Relaxed structures from a DFT study of one In atom on free-standing monolayer 1H-WSe2 with one W vacancy

They can include metastable forms and reference structures, such as a clean host or a free molecule. Learned potentials proposed many of the starting structures, and made any amorphous part.

A slab (InSe54W26, net moment 1 μB), relaxed in r2SCAN+rVV10:
81
Lattice="14.8463 8.5715 0 -14.8463 8.5715 0 0 0 17" pbc="T T F"
Se -13.009 7.509 5.707
Se -9.806 7.592 5.82
Se 3.368 13.265 5.819
Se 3.232 1.913 5.895
Se -8.199 4.733 5.872
Se -4.918 4.735 5.924
Se 1.635 4.795 5.927
Se 4.934 4.764 5.892
Se 8.24 4.766 5.912
Se -6.566 7.604 5.878
Se -3.288 7.62 5.901
Se -0.009 7.622 5.912
Se 3.294 7.629 5.892
Se 6.602 7.608 5.901
Se -8.262 10.482 5.877
Se -4.961 10.474 5.892
Se -1.659 10.487 5.892
Se 1.637 10.484 5.877
Se 4.977 10.455 5.878
Se 8.287 10.462 5.925
Se -3.337 13.327 5.925
Se -0.042 13.387 5.896
Se -3.245 1.873 6.032
Se -1.644 4.739 5.971
Se 9.919 7.624 5.971
Se 0.01 1.783 6.209
Se -1.544 16.24 6.204
W 4.927 2.851 7.546
W -11.481 8.508 7.451
W -8.223 8.564 7.531
W -0.006 11.45 7.546
W 3.317 11.409 7.531
W 1.74 14.259 7.45
W 4.979 14.267 7.504
W -4.942 2.853 7.627
W 1.612 2.938 7.623
W -6.583 5.707 7.558
W -3.305 5.743 7.593
W 0.002 5.744 7.611
W 3.306 5.737 7.57
W 6.578 5.705 7.57
W -4.947 8.571 7.558
W -1.653 8.593 7.57
W 1.647 8.593 7.558
W 4.949 8.569 7.558
W 8.22 8.56 7.593
W -6.618 11.419 7.558
W -3.317 11.41 7.57
W 6.612 11.417 7.558
W -4.974 14.268 7.611
W -1.741 14.276 7.621
W -1.668 2.906 7.723
W 11.494 8.563 7.722
Se -13.258 7.653 8.934
Se 4.932 4.742 9.232
Se -8.248 4.761 9.208
Se -9.878 7.595 9.171
Se -6.599 7.617 9.218
Se 3.297 7.647 9.229
Se 6.564 7.604 9.244
Se -3.304 7.656 9.244
Se 0.004 7.667 9.246
Se -11.578 10.409 9.177
Se -8.272 10.46 9.211
Se -4.974 10.463 9.229
Se -1.641 10.5 9.231
Se 1.65 10.504 9.211
Se 4.95 10.476 9.218
Se -6.639 13.305 9.245
Se 3.329 13.327 9.172
Se 0.042 13.394 9.176
Se -4.959 4.785 9.259
Se 1.675 4.838 9.277
Se -1.671 4.864 9.304
Se 9.798 7.585 9.303
Se 8.223 10.472 9.258
Se -3.353 13.272 9.277
Se -3.332 1.922 9.353
Se 0 2.164 9.471
Se 12.972 7.488 9.469
In -14.777 8.53 11.293

A slab (InSe54W26, net moment 1 μB), relaxed in r2SCAN+rVV10:
81
Lattice="14.8463 8.5715 0 -14.8463 8.5715 0 0 0 17" pbc="T T F"
Se -0.006 2.098 5.586
Se -4.942 4.742 5.72
Se -1.669 4.832 5.684
Se 4.941 4.76 5.709
Se 8.244 4.762 5.749
Se 1.659 4.866 5.666
Se -9.841 7.583 5.709
Se -6.585 7.609 5.722
Se -3.303 7.648 5.722
Se 6.597 7.616 5.74
Se -0.008 7.672 5.714
Se 3.301 7.655 5.718
Se -11.589 10.438 5.702
Se -8.254 10.469 5.717
Se -4.957 10.486 5.737
Se 4.959 10.479 5.733
Se 8.259 10.459 5.739
Se 6.614 13.314 5.731
Se -13.168 7.602 5.78
Se 9.882 7.603 5.767
Se 11.582 10.424 5.766
Se -1.654 10.507 5.753
Se 1.636 10.509 5.751
Se 3.306 13.326 5.753
Se -3.292 13.354 5.814
Se -0.014 13.383 5.83
Se 13.322 7.706 6.038
W 1.591 2.95 7.286
W 4.923 2.844 7.361
W -1.625 2.947 7.356
W -9.868 5.702 7.402
W -6.582 5.703 7.39
W -3.31 5.739 7.379
W 3.301 5.742 7.372
W 6.573 5.704 7.398
W 9.86 5.722 7.445
W -0.005 5.757 7.357
W -11.517 8.475 7.358
W -8.231 8.564 7.387
W -4.955 8.574 7.395
W -1.655 8.591 7.401
W 1.648 8.59 7.394
W 4.947 8.577 7.399
W 8.232 8.568 7.423
W -6.619 11.42 7.403
W -3.318 11.402 7.428
W -0.012 11.431 7.444
W 3.318 11.416 7.412
W 6.614 11.417 7.404
W 9.907 11.417 7.4
W 11.502 8.501 7.464
W -1.668 14.271 7.532
W 1.695 14.26 7.47
Se -0.013 1.9 8.882
Se -3.246 1.914 9.041
Se 3.207 1.877 8.959
Se 4.912 4.737 9.044
Se -1.648 4.817 9.037
Se 1.638 4.79 9.017
Se 8.196 4.743 9.08
Se -8.221 4.753 9.065
Se -4.935 4.757 9.057
Se -9.866 7.607 9.064
Se -6.594 7.607 9.058
Se -3.306 7.625 9.06
Se -0.001 7.63 9.053
Se 3.294 7.624 9.057
Se 6.571 7.605 9.072
Se 9.834 7.61 9.13
Se -8.291 10.469 9.05
Se -4.986 10.454 9.078
Se -1.663 10.46 9.098
Se 1.662 10.467 9.081
Se 4.967 10.467 9.076
Se 8.26 10.478 9.079
Se -3.382 13.276 9.114
Se 0.039 13.312 9.142
Se 3.363 13.298 9.093
Se 1.705 16.15 9.069
Se 13.153 7.604 9.225
In -1.885 14.459 11.414

A slab (InSe54W26, net moment 1 μB), relaxed in r2SCAN+rVV10:
81
Lattice="14.8463 8.5715 0 -14.8463 8.5715 0 0 0 17" pbc="T T F"
Se -1.839 16.059 5.708
Se 9.804 7.57 5.82
Se -3.369 13.243 5.821
Se -3.234 1.89 5.897
Se -4.936 4.741 5.894
Se 4.915 4.711 5.927
Se -1.637 4.772 5.928
Se -6.605 7.586 5.904
Se -3.296 7.606 5.894
Se 0.007 7.599 5.914
Se 3.286 7.596 5.903
Se 6.564 7.581 5.88
Se -8.289 10.439 5.927
Se -4.979 10.432 5.88
Se -1.639 10.461 5.879
Se 1.657 10.464 5.894
Se 4.959 10.452 5.894
Se 8.259 10.46 5.879
Se -6.649 13.282 5.874
Se 3.334 13.306 5.929
Se 6.604 13.316 5.914
Se 0.04 13.363 5.896
Se 1.641 4.715 5.973
Se -9.922 7.602 5.974
Se -11.605 10.421 6.036
Se -0.013 1.764 6.207
Se 1.537 16.22 6.214
W 8.221 8.542 7.532
W 11.478 8.484 7.453
W -3.318 11.387 7.533
W 0.004 11.427 7.547
W 9.917 11.399 7.548
W -4.98 14.246 7.506
W -1.739 14.237 7.451
W -1.614 2.916 7.624
W -6.58 5.682 7.572
W -3.308 5.714 7.572
W -0.004 5.721 7.613
W 3.303 5.719 7.595
W 6.581 5.684 7.56
W -8.222 8.538 7.596
W -4.951 8.546 7.56
W 4.945 8.548 7.559
W -1.649 8.569 7.56
W 1.65 8.57 7.572
W -9.906 11.4 7.63
W -6.614 11.395 7.56
W 3.314 11.387 7.572
W 6.616 11.396 7.56
W 4.972 14.246 7.614
W 1.737 14.254 7.626
W 1.666 2.883 7.726
W -11.497 8.538 7.727
Se -1.59 16.205 8.934
Se -4.935 4.718 9.233
Se -6.565 7.581 9.247
Se -3.299 7.624 9.231
Se -0.006 7.644 9.247
Se 3.302 7.633 9.246
Se 6.597 7.594 9.219
Se 9.876 7.573 9.174
Se 4.972 10.44 9.231
Se 8.27 10.437 9.213
Se 11.577 10.386 9.179
Se -4.952 10.454 9.22
Se -1.652 10.482 9.212
Se 1.639 10.476 9.233
Se -6.6 13.311 9.209
Se -3.33 13.306 9.173
Se 6.637 13.282 9.248
Se -0.045 13.37 9.179
Se -1.677 4.815 9.279
Se 1.669 4.841 9.306
Se 4.957 4.762 9.261
Se -9.799 7.563 9.308
Se -8.224 10.45 9.262
Se 3.351 13.249 9.279
Se -11.518 10.471 9.356
Se -0.003 2.143 9.474
Se 1.874 16.034 9.477
In -0.075 17.077 11.292

A slab (InSe54W26, net moment 1 μB), relaxed in r2SCAN+rVV10:
81
Lattice="14.8463 8.5715 0 -14.8463 8.5715 0 0 0 17" pbc="T T F"
In 14.778 8.531 5.709
Se -0.003 2.165 7.529
Se 1.874 16.057 7.53
Se 3.328 1.922 7.647
Se -1.677 4.839 7.722
Se 4.956 4.785 7.741
Se 1.669 4.864 7.696
Se -9.8 7.586 7.696
Se -8.225 10.472 7.741
Se 3.351 13.271 7.723
Se -4.935 4.742 7.768
Se 8.246 4.761 7.792
Se -6.566 7.604 7.755
Se -3.299 7.647 7.771
Se 6.596 7.617 7.782
Se 9.875 7.595 7.827
Se -0.006 7.668 7.754
Se 3.302 7.655 7.756
Se 11.577 10.409 7.823
Se -4.952 10.477 7.782
Se -1.652 10.504 7.789
Se 1.639 10.499 7.769
Se 4.972 10.463 7.771
Se 8.27 10.461 7.789
Se -3.33 13.328 7.828
Se 6.637 13.305 7.754
Se -0.044 13.393 7.824
Se 13.254 7.653 8.063
W 1.667 2.906 9.277
W -11.497 8.562 9.277
W -1.613 2.941 9.377
W 4.94 2.852 9.373
W -6.58 5.705 9.43
W -3.308 5.738 9.43
W -0.004 5.744 9.389
W 3.302 5.743 9.407
W 6.581 5.707 9.442
W -8.222 8.561 9.406
W -4.952 8.569 9.442
W -1.649 8.593 9.442
W 1.65 8.593 9.43
W 4.945 8.571 9.442
W -6.614 11.417 9.441
W 3.315 11.41 9.431
W 6.616 11.419 9.442
W 1.738 14.277 9.377
W 4.972 14.268 9.389
W -4.929 2.851 9.453
W 9.865 5.697 9.495
W 11.477 8.506 9.547
W 8.221 8.565 9.469
W -3.319 11.41 9.468
W 0.004 11.45 9.454
W -1.74 14.259 9.55
Se -0.014 1.787 10.794
Se 1.538 16.241 10.791
Se 3.242 1.873 10.968
Se 1.641 4.739 11.029
Se -9.921 7.624 11.029
Se -3.233 1.913 11.103
Se 4.915 4.734 11.075
Se 8.197 4.733 11.128
Se -8.242 4.767 11.088
Se -4.936 4.764 11.107
Se -1.638 4.797 11.074
Se -6.604 7.608 11.098
Se -3.296 7.629 11.108
Se 0.006 7.622 11.088
Se 3.286 7.619 11.099
Se 6.564 7.604 11.121
Se -8.289 10.462 11.075
Se -4.979 10.455 11.121
Se -1.639 10.484 11.123
Se 1.657 10.487 11.108
Se 4.959 10.474 11.108
Se 8.26 10.482 11.123
Se 3.334 13.328 11.074
Se 0.04 13.386 11.105
Se 9.804 7.593 11.18
Se -3.37 13.266 11.18
Se 13.007 7.511 11.291

A slab (InSe54W26, net moment 1 μB), relaxed in r2SCAN+rVV10:
81
Lattice="14.8463 8.5715 0 -14.8463 8.5715 0 0 0 17" pbc="T T F"
In -1.401 2.975 5.601
Se 0.006 1.952 7.782
Se -4.955 4.778 7.917
Se 1.672 4.824 7.877
Se 4.946 4.752 7.929
Se -1.66 4.861 7.901
Se 6.583 7.607 7.936
Se 9.84 7.58 7.927
Se -3.3 7.661 7.937
Se 0.007 7.674 7.932
Se 3.3 7.651 7.937
Se 11.51 10.448 7.88
Se 8.236 10.468 7.933
Se -6.618 13.314 7.949
Se -8.237 4.755 7.958
Se -9.841 7.587 7.966
Se -6.587 7.619 7.953
Se 13.15 7.594 7.971
Se -11.563 10.43 7.957
Se -8.256 10.465 7.952
Se -4.961 10.477 7.957
Se -1.637 10.517 7.965
Se 1.644 10.52 7.967
Se 4.956 10.478 7.954
Se -3.326 13.311 7.956
Se 3.329 13.329 7.99
Se -13.178 7.63 8.106
Se 0.017 13.426 8.057
W -1.652 2.878 9.483
W 1.612 2.932 9.54
W -4.94 2.865 9.573
W 4.935 2.854 9.605
W -9.859 5.697 9.65
W -6.579 5.708 9.612
W -3.314 5.742 9.586
W 0.026 5.743 9.566
W 3.303 5.729 9.585
W 6.579 5.706 9.607
W -11.478 8.505 9.635
W 11.501 8.541 9.56
W -8.221 8.568 9.631
W -4.944 8.574 9.62
W -1.647 8.593 9.611
W 1.652 8.598 9.613
W 4.954 8.569 9.611
W 8.226 8.56 9.602
W -6.617 11.418 9.623
W -3.315 11.416 9.63
W 3.322 11.413 9.637
W 6.614 11.42 9.618
W -4.976 14.265 9.616
W 0.002 11.457 9.653
W -1.752 14.307 9.664
W 1.758 14.29 9.722
Se 0.017 1.751 10.971
Se -3.249 1.894 11.19
Se 3.235 1.897 11.233
Se -1.633 4.745 11.199
Se 1.644 4.78 11.242
Se -8.201 4.742 11.296
Se -4.92 4.75 11.263
Se 4.925 4.758 11.269
Se 8.219 4.755 11.283
Se -9.836 7.601 11.321
Se -6.574 7.606 11.291
Se -3.286 7.619 11.277
Se 0.004 7.621 11.263
Se 3.296 7.62 11.27
Se 6.592 7.607 11.278
Se 9.879 7.614 11.267
Se 13.142 7.594 11.262
Se -8.272 10.479 11.29
Se -4.967 10.467 11.294
Se -1.652 10.483 11.298
Se 1.654 10.483 11.302
Se 4.978 10.456 11.293
Se 8.281 10.47 11.264
Se -3.363 13.299 11.311
Se 3.384 13.274 11.341
Se -0.01 13.387 11.312
Se -13.044 7.534 11.399

A slab (InSe54W26, net moment 1 μB), relaxed in r2SCAN+rVV10:
81
Lattice="14.8463 8.5715 0 -14.8463 8.5715 0 0 0 17" pbc="T T F"
In -0.001 0.062 5.709
Se -1.879 16.038 7.523
Se 1.872 16.039 7.53
Se 0 13.273 7.644
Se -9.819 7.581 7.723
Se 9.816 7.581 7.722
Se -1.667 10.433 7.739
Se 1.665 10.433 7.74
Se -3.379 13.241 7.694
Se 3.377 13.241 7.695
Se -3.228 1.89 7.82
Se 3.225 1.889 7.822
Se -4.926 4.727 7.789
Se 4.923 4.727 7.789
Se -1.641 4.77 7.827
Se 1.639 4.77 7.827
Se -6.577 7.581 7.772
Se -3.3 7.598 7.782
Se -0.001 7.597 7.791
Se 3.298 7.598 7.782
Se 6.575 7.581 7.772
Se -4.981 10.431 7.755
Se 4.978 10.432 7.756
Se -8.275 10.45 7.769
Se 8.272 10.45 7.769
Se -6.644 13.29 7.755
Se 6.642 13.29 7.755
Se -0.001 1.82 8.057
W -1.684 14.222 9.274
W 1.681 14.222 9.275
W -6.582 5.68 9.443
W 6.58 5.68 9.442
W -11.497 8.476 9.377
W -8.226 8.544 9.431
W 8.224 8.544 9.431
W 11.495 8.477 9.374
W -4.951 8.551 9.442
W -1.653 8.566 9.44
W 1.651 8.566 9.441
W 4.949 8.551 9.443
W -6.617 11.393 9.43
W -3.323 11.387 9.405
W -0.001 11.414 9.371
W 3.321 11.387 9.406
W 6.615 11.393 9.431
W -4.977 14.25 9.388
W 4.975 14.25 9.389
W -1.629 2.924 9.547
W 1.626 2.925 9.546
W -3.308 5.717 9.468
W -0.001 5.726 9.494
W 3.306 5.717 9.469
W -9.915 11.391 9.454
W 9.913 11.391 9.454
Se -1.548 16.238 10.786
Se 1.552 16.236 10.795
Se -3.283 13.328 11.027
Se 3.281 13.328 11.028
Se -0.001 13.373 10.966
Se -4.949 4.725 11.123
Se 4.947 4.725 11.123
Se -9.877 7.567 11.074
Se -6.593 7.588 11.109
Se -3.304 7.632 11.121
Se 3.302 7.632 11.122
Se 6.591 7.588 11.109
Se 9.877 7.568 11.072
Se -0.001 7.653 11.127
Se -11.575 10.391 11.103
Se -8.255 10.441 11.108
Se 8.253 10.441 11.108
Se 11.573 10.391 11.103
Se -4.956 10.464 11.098
Se -1.643 10.495 11.073
Se 1.64 10.495 11.074
Se 4.954 10.463 11.099
Se -6.598 13.302 11.088
Se 6.596 13.302 11.089
Se -1.674 4.832 11.179
Se 1.672 4.832 11.179
Se -0.001 2.1 11.291

A slab (InSe54W26, net moment 1 μB), relaxed in r2SCAN+rVV10:
81
Lattice="14.8463 8.5715 0 -14.8463 8.5715 0 0 0 17" pbc="T T F"
Se -0.001 2.088 6.814
Se -8.219 4.744 6.836
Se 8.217 4.744 6.836
Se -4.939 4.76 6.83
Se -1.663 4.844 6.808
Se 1.661 4.844 6.808
Se 4.937 4.76 6.83
Se -13.039 7.527 6.811
Se 13.038 7.527 6.812
Se -9.821 7.589 6.807
Se -6.58 7.609 6.828
Se -3.302 7.64 6.828
Se 3.3 7.64 6.828
Se 6.578 7.61 6.828
Se 9.819 7.589 6.809
Se -0.001 7.653 6.837
Se -8.255 10.467 6.83
Se -4.967 10.463 6.828
Se -1.655 10.486 6.83
Se 1.652 10.486 6.831
Se 4.965 10.463 6.829
Se 8.253 10.467 6.83
Se -3.365 13.28 6.808
Se 3.363 13.281 6.807
Se -3.286 1.897 6.859
Se 3.284 1.897 6.858
Se -0.002 13.35 6.859
In -0.001 0 8.499
W -4.952 2.857 8.5
W 4.95 2.857 8.5
W -1.682 3 8.501
W 1.68 3 8.501
W -9.867 5.696 8.499
W -6.578 5.71 8.5
W -3.302 5.745 8.5
W 3.3 5.745 8.5
W 6.575 5.71 8.5
W 9.865 5.695 8.5
W -0.001 5.75 8.5
W -11.409 8.527 8.499
W 11.408 8.527 8.501
W -8.221 8.557 8.499
W -4.95 8.57 8.499
W -1.659 8.592 8.5
W 1.657 8.593 8.5
W 4.948 8.571 8.5
W 8.219 8.557 8.5
W -6.614 11.411 8.499
W -3.326 11.411 8.5
W -0.001 11.427 8.5
W 3.324 11.411 8.5
W 6.612 11.411 8.5
W -1.759 14.187 8.5
W 1.756 14.188 8.499
Se -3.286 1.897 10.142
Se 3.284 1.896 10.141
Se -0.001 13.35 10.141
Se -0.001 2.087 10.188
Se -8.22 4.745 10.163
Se 8.217 4.744 10.163
Se -4.939 4.76 10.169
Se -1.664 4.844 10.193
Se 1.662 4.844 10.193
Se 4.937 4.76 10.169
Se -13.041 7.528 10.186
Se 13.038 7.528 10.188
Se -9.821 7.589 10.191
Se -6.58 7.61 10.171
Se -3.302 7.64 10.171
Se 3.3 7.64 10.172
Se 6.578 7.609 10.171
Se 9.819 7.589 10.192
Se -0.001 7.654 10.164
Se -8.255 10.467 10.169
Se -4.968 10.463 10.171
Se -1.655 10.486 10.169
Se 1.653 10.486 10.17
Se 4.965 10.463 10.171
Se 8.253 10.467 10.17
Se -3.365 13.28 10.192
Se 3.363 13.281 10.192
